Relaxed structures: Fm-3m TaN(100) on Fm-3m BaS(100)

2 cells of TaN(100) on 1 of BaS(100), with [010] along [011]; the film is strained by +2.9% and +2.9% in the plane and −0.9% along its normal. The learned potential PET-MAD placed the film on the substrate, for up to three pairs of terminations. DFT then relaxed up to 6 Å on each side of the interface, with the rest of the substrate held and the rest of the film rigid, and the same atoms of each slab alone.

The slab of Fm-3m BaS(100) alone (6 Ba and 6 S atoms), relaxed in r2SCAN+rVV10:
12
Lattice="4.517 0 0 0 4.517 0 0 0 30.24" pbc="T T F"
S 0.002 0.002 7.178
Ba 2.262 2.259 7.172
Ba 0.004 0.004 10.312
S 2.26 2.264 10.304
S 0 0 13.521
Ba 2.259 2.259 13.521
Ba 0 0 16.715
S 2.259 2.259 16.715
Ba 2.258 2.255 19.925
S 4.515 4.516 19.932
S 2.261 2.253 23.057
Ba 0.003 4.508 23.068

The strained slab of Fm-3m TaN(100) alone (12 N and 12 Ta atoms), relaxed in r2SCAN+rVV10:
24
Lattice="4.517 0 0 0 4.517 0 0 0 25.6" pbc="T T F"
N 2.191 0.439 7.243
N 4.436 2.774 7.269
Ta 4.475 0.553 7.558
Ta 2.187 2.645 7.559
Ta 2.07 0.606 9.518
Ta 4.358 2.592 9.535
N 4.333 0.281 9.578
N 2.111 2.918 9.582
N 2.199 0.4 11.677
Ta 4.463 0.629 11.722
Ta 2.339 2.65 11.725
N 0.075 2.883 11.684
Ta 1.992 0.388 13.811
Ta 4.251 2.646 13.811
N 4.231 0.369 13.876
N 1.972 2.627 13.876
N 2.211 0.577 15.951
N 4.469 2.835 15.951
Ta 4.462 0.572 16.084
Ta 2.203 2.831 16.084
Ta 2.017 0.449 18.024
Ta 4.275 2.708 18.024
N 4.292 0.459 18.335
N 2.033 2.718 18.335
